Relaxed structures from a DFT study of one Ti atom on free-standing monolayer 1H-MoS2 with two S vacancies, one in each face and as close as they can be, at 4% biaxial tension

They can include metastable forms and reference structures, such as a clean host or a free molecule. Learned potentials proposed many of the starting structures, and made any amorphous part.

A slab (Mo27S52Ti), relaxed in r2SCAN+rVV10:
80
Lattice="14.8468 8.5718 0 -14.8468 8.5718 0 0 0 17" pbc="T T F"
S -1.615 2.901 6.922
S 1.613 2.904 6.921
S -11.548 8.554 6.921
S 11.546 8.554 6.921
S -1.688 14.329 6.921
S 1.684 14.33 6.921
S -4.947 2.878 6.967
S 4.945 2.879 6.967
S -9.891 5.733 6.978
S -6.595 5.738 6.981
S -3.299 5.74 6.975
S -0.001 5.748 6.978
S 3.297 5.742 6.974
S 6.593 5.738 6.981
S 9.888 5.733 6.978
S -8.247 8.592 6.974
S -4.95 8.595 6.985
S -1.653 8.599 6.981
S 1.651 8.599 6.981
S 4.948 8.596 6.985
S 8.245 8.592 6.975
S -6.602 11.448 6.981
S 6.6 11.449 6.981
S -3.304 11.452 6.974
S -0.001 11.456 6.967
S 3.302 11.452 6.975
Mo -1.652 0.975 8.373
Mo 1.651 0.979 8.372
Mo -0.003 15.259 8.372
Mo -6.594 3.829 8.494
Mo -3.289 3.822 8.474
Mo -0.001 3.814 8.472
Mo 3.287 3.823 8.474
Mo 6.591 3.83 8.494
Mo -11.566 6.7 8.472
Mo -8.25 6.691 8.496
Mo -4.945 6.686 8.501
Mo -1.651 6.69 8.496
Mo 1.649 6.691 8.496
Mo 4.943 6.687 8.5
Mo 8.247 6.691 8.496
Mo 11.562 6.699 8.472
Mo -9.914 9.543 8.474
Mo -6.605 9.545 8.501
Mo 6.603 9.545 8.501
Mo 9.911 9.543 8.474
Mo -3.3 9.553 8.501
Mo -0.001 9.555 8.494
Mo 3.297 9.554 8.501
Mo -4.95 12.404 8.496
Mo -1.648 12.42 8.474
Mo 1.645 12.42 8.474
Mo 4.947 12.405 8.496
S -1.613 2.785 9.978
S 1.612 2.787 9.978
S -4.932 2.87 9.994
S 4.93 2.87 9.994
S -9.915 5.747 10.001
S -6.598 5.734 10.015
S -3.291 5.718 10.01
S -0.001 5.72 10.001
S 3.289 5.719 10.01
S 6.595 5.734 10.015
S 9.912 5.746 10.001
S -11.65 8.611 9.978
S -8.271 8.596 10.01
S -4.95 8.595 10.018
S -1.648 8.599 10.015
S 1.646 8.599 10.015
S 4.948 8.595 10.018
S 8.268 8.596 10.01
S 11.647 8.61 9.978
S -6.604 11.453 10.015
S -3.289 11.47 10.01
S -0.001 11.473 9.994
S 3.286 11.47 10.01
S 6.602 11.453 10.015
S -1.588 14.389 9.978
S 1.584 14.39 9.978
Ti 0.001 0.023 10.079

A slab (Mo27S52Ti), relaxed in r2SCAN+rVV10:
80
Lattice="14.8468 8.5718 0 -14.8468 8.5718 0 0 0 17" pbc="T T F"
Ti -0.002 0.011 6.921
S -1.614 2.779 7.022
S 1.611 2.778 7.022
S -4.932 2.862 7.006
S 4.929 2.862 7.005
S -9.914 5.738 6.998
S -6.598 5.725 6.984
S -3.291 5.711 6.99
S -0.001 5.712 6.999
S 3.288 5.71 6.99
S 6.595 5.725 6.984
S 9.913 5.739 6.998
S -11.651 8.601 7.02
S -8.271 8.588 6.989
S -4.95 8.587 6.982
S -1.648 8.59 6.985
S 1.646 8.59 6.985
S 4.948 8.586 6.982
S 8.269 8.588 6.989
S 11.649 8.602 7.021
S -6.604 11.444 6.984
S 6.602 11.444 6.984
S -3.289 11.462 6.99
S -0.001 11.464 7.006
S 3.287 11.461 6.99
S -1.587 14.38 7.021
S 1.586 14.379 7.021
Mo -6.593 3.821 8.505
Mo -3.289 3.815 8.526
Mo -0.001 3.806 8.529
Mo 3.286 3.814 8.526
Mo 6.591 3.821 8.505
Mo -11.565 6.691 8.527
Mo -8.249 6.682 8.503
Mo -4.946 6.678 8.499
Mo -1.651 6.682 8.504
Mo 1.649 6.682 8.504
Mo 4.943 6.678 8.499
Mo 8.247 6.682 8.503
Mo 11.563 6.691 8.527
Mo -9.915 9.534 8.525
Mo -6.606 9.537 8.498
Mo -3.3 9.545 8.499
Mo -0.001 9.546 8.506
Mo 3.298 9.545 8.499
Mo 6.603 9.537 8.499
Mo 9.912 9.534 8.525
Mo -4.95 12.396 8.503
Mo -1.648 12.411 8.526
Mo 1.646 12.411 8.526
Mo 4.948 12.396 8.503
Mo -1.651 0.97 8.627
Mo 1.649 0.968 8.626
Mo 0 15.25 8.627
S -4.947 2.87 10.033
S 4.944 2.87 10.033
S -9.891 5.724 10.021
S -6.596 5.729 10.019
S -3.299 5.733 10.026
S -0.001 5.74 10.023
S 3.297 5.732 10.025
S 6.593 5.729 10.018
S 9.889 5.725 10.021
S -8.248 8.584 10.024
S -4.951 8.587 10.014
S -1.653 8.591 10.019
S 1.651 8.591 10.019
S 4.948 8.586 10.014
S 8.245 8.584 10.025
S -6.602 11.44 10.018
S -3.305 11.444 10.025
S -0.001 11.448 10.033
S 3.302 11.443 10.025
S 6.6 11.44 10.019
S -1.616 2.895 10.079
S 1.613 2.893 10.079
S -11.549 8.545 10.077
S 11.547 8.546 10.077
S -1.687 14.321 10.078
S 1.686 14.32 10.078

A slab (Mo27S52Ti), relaxed in r2SCAN+rVV10:
80
Lattice="14.8468 8.5718 0 -14.8468 8.5718 0 0 0 17" pbc="T T F"
S -11.316 8.386 6.635
S 1.658 14.222 6.776
S 5.024 14.194 6.837
S -4.911 2.88 6.943
S 4.883 2.884 6.929
S -6.572 5.714 6.917
S 6.601 5.71 6.904
S 9.922 5.728 6.894
S -8.21 8.578 6.887
S -4.952 8.576 6.923
S -1.673 8.592 6.92
S 1.642 8.571 6.916
S 4.964 8.568 6.891
S 8.267 8.57 6.888
S 11.593 8.592 6.875
S -6.612 11.437 6.91
S -3.314 11.442 6.895
S -0.021 11.413 6.885
S 3.322 11.392 6.869
S 6.643 11.411 6.893
S -1.605 14.301 6.858
S -1.627 2.92 6.989
S -3.305 5.716 6.967
S -0.02 5.737 6.991
S 3.27 5.696 6.973
S 1.513 2.561 7.466
Mo -13.468 8.637 7.66
Mo 3.328 15.123 8.281
Mo 0.094 15.162 8.348
Mo -1.674 1.027 8.417
Mo -6.587 3.809 8.438
Mo 6.584 3.811 8.43
Mo -8.25 6.656 8.401
Mo 4.967 6.691 8.427
Mo 8.264 6.672 8.408
Mo 11.601 6.697 8.39
Mo -9.894 9.523 8.355
Mo -6.601 9.532 8.428
Mo -0.011 9.544 8.424
Mo 3.315 9.525 8.41
Mo 6.621 9.517 8.411
Mo 9.904 9.524 8.414
Mo -3.317 9.556 8.434
Mo 1.661 12.342 8.374
Mo 4.976 12.347 8.394
Mo -4.949 12.397 8.415
Mo -1.659 12.39 8.408
Mo -3.297 3.825 8.506
Mo -4.957 6.683 8.459
Mo -1.68 6.729 8.475
Mo 1.639 6.711 8.473
Mo -0.073 3.947 8.628
Mo 3.303 3.859 8.555
Ti 0.774 1.344 9.595
S -11.906 8.614 9.551
S 6.619 5.724 9.935
S 9.936 5.742 9.911
S -8.298 8.569 9.91
S 4.972 8.591 9.935
S 8.266 8.564 9.933
S 11.591 8.583 9.916
S -6.601 11.446 9.938
S 3.311 11.423 9.913
S 6.608 11.414 9.936
S -3.307 11.466 9.941
S -0.002 11.452 9.916
S -1.608 14.338 9.916
S 1.674 14.257 9.882
S 4.933 14.27 9.888
S -6.623 5.721 9.951
S -3.323 5.749 9.999
S 3.349 5.819 9.986
S -0.056 5.889 10.042
S -4.965 8.599 9.962
S -1.672 8.643 9.965
S 1.657 8.629 9.953
S -9.896 11.391 9.96
S 9.883 11.411 9.967
S -1.618 2.796 10.1
S 1.653 3.364 10.365

A slab (Mo27S52Ti), relaxed in r2SCAN+rVV10:
80
Lattice="14.8468 8.5718 0 -14.8468 8.5718 0 0 0 17" pbc="T T F"
S 1.62 3.256 6.916
S -9.686 5.613 6.914
S -0.01 6.018 6.923
S 11.512 8.45 6.928
S -1.886 14.212 6.89
S -4.825 2.815 6.989
S 4.875 2.858 6.994
S -6.48 5.667 6.976
S -3.213 5.665 6.995
S 6.537 5.72 6.984
S 9.758 5.658 6.964
S 3.301 5.882 6.987
S -11.458 8.408 6.969
S -8.226 8.533 6.995
S -4.946 8.538 6.981
S 8.254 8.557 6.98
S -1.67 8.691 6.978
S 1.662 8.739 6.976
S 4.959 8.66 6.978
S -6.671 11.395 6.982
S -3.389 11.414 6.974
S 6.693 11.41 6.981
S -0.013 11.534 6.987
S 3.294 11.54 6.987
S 1.521 14.537 7.021
S -1.42 2.607 7.061
Ti 0.616 1.872 8.501
Mo -3.163 3.724 8.5
Mo -6.486 3.773 8.5
Mo 6.53 3.798 8.5
Mo 3.301 3.989 8.5
Mo 0.004 4.247 8.501
Mo -11.201 6.494 8.5
Mo -8.133 6.595 8.5
Mo -4.874 6.629 8.5
Mo 8.183 6.648 8.5
Mo 11.385 6.574 8.5
Mo -1.645 6.805 8.5
Mo 4.941 6.767 8.5
Mo 1.643 6.866 8.5
Mo -13.266 7.962 8.502
Mo 13.128 9.072 8.501
Mo -9.891 9.491 8.501
Mo -6.6 9.49 8.5
Mo -3.346 9.547 8.5
Mo 6.634 9.533 8.5
Mo 9.921 9.475 8.5
Mo -0.007 9.647 8.5
Mo 3.316 9.643 8.5
Mo -5.043 12.352 8.5
Mo -1.748 12.358 8.5
Mo 5.041 12.372 8.5
Mo 1.629 12.496 8.5
Mo -0.473 15.103 8.501
S -1.42 2.607 9.939
S -4.825 2.815 10.011
S 4.875 2.858 10.007
S -6.48 5.667 10.024
S -3.213 5.665 10.005
S 6.537 5.72 10.017
S 9.757 5.658 10.036
S 3.301 5.882 10.014
S -11.457 8.407 10.034
S -8.225 8.533 10.005
S -4.946 8.538 10.02
S 8.254 8.557 10.021
S -1.67 8.691 10.022
S 1.662 8.74 10.025
S 4.959 8.66 10.023
S -6.671 11.395 10.018
S -3.389 11.414 10.026
S 6.693 11.41 10.019
S -0.013 11.534 10.014
S 3.294 11.539 10.013
S 1.521 14.537 9.98
S 1.621 3.257 10.086
S -9.686 5.613 10.086
S -0.01 6.018 10.077
S 11.511 8.449 10.072
S -1.886 14.211 10.111

A slab (Mo27S52Ti, net moment 2 μB), relaxed in r2SCAN+rVV10:
80
Lattice="14.8468 8.5718 0 -14.8468 8.5718 0 0 0 17" pbc="T T F"
S -1.615 2.875 6.921
S 1.613 2.875 6.921
S -11.548 8.527 6.921
S 11.546 8.527 6.921
S -1.687 14.302 6.921
S 1.686 14.302 6.921
S -6.595 5.711 6.981
S -3.299 5.714 6.975
S -0.001 5.721 6.978
S 3.297 5.714 6.975
S 6.593 5.711 6.981
S -8.247 8.565 6.975
S -4.95 8.568 6.985
S -1.653 8.572 6.981
S 1.651 8.572 6.981
S 4.948 8.568 6.985
S 8.245 8.565 6.975
S -9.902 11.423 6.967
S -6.602 11.421 6.981
S -3.304 11.425 6.974
S -0.001 11.429 6.967
S 3.302 11.425 6.974
S 6.6 11.421 6.981
S 9.9 11.423 6.967
S -4.958 14.278 6.978
S 4.956 14.278 6.978
Mo -13.197 9.522 8.373
Mo 13.195 9.522 8.373
Mo -0.001 15.231 8.371
Mo -3.289 3.795 8.474
Mo -0.001 3.787 8.472
Mo 3.287 3.796 8.474
Mo -8.249 6.663 8.496
Mo -4.945 6.66 8.501
Mo -1.651 6.663 8.496
Mo 1.649 6.663 8.496
Mo 4.943 6.66 8.501
Mo 8.247 6.663 8.496
Mo -9.914 9.516 8.474
Mo -6.605 9.518 8.501
Mo -3.3 9.526 8.501
Mo -0.001 9.527 8.494
Mo 3.298 9.526 8.501
Mo 6.603 9.518 8.501
Mo 9.912 9.516 8.474
Mo -8.255 12.374 8.494
Mo -4.95 12.377 8.496
Mo -1.648 12.393 8.474
Mo 1.646 12.393 8.474
Mo 4.948 12.377 8.496
Mo 8.253 12.374 8.494
Mo -3.284 15.245 8.472
Mo 3.282 15.245 8.472
S -1.613 2.759 9.978
S 1.611 2.759 9.978
S -6.598 5.707 10.015
S -3.291 5.692 10.01
S -0.001 5.693 10.001
S 3.289 5.692 10.01
S 6.596 5.707 10.015
S -11.65 8.583 9.978
S -8.271 8.569 10.01
S -4.95 8.568 10.018
S -1.648 8.572 10.015
S 1.646 8.572 10.015
S 4.948 8.568 10.018
S 8.269 8.569 10.01
S 11.648 8.583 9.978
S -9.917 11.415 9.994
S -6.604 11.426 10.015
S -3.289 11.443 10.01
S -0.001 11.446 9.994
S 3.287 11.443 10.01
S 6.602 11.426 10.015
S 9.915 11.415 9.994
S -4.934 14.292 10.001
S 4.932 14.292 10.001
S -1.587 14.362 9.978
S 1.585 14.362 9.978
Ti -0.001 17.137 10.079
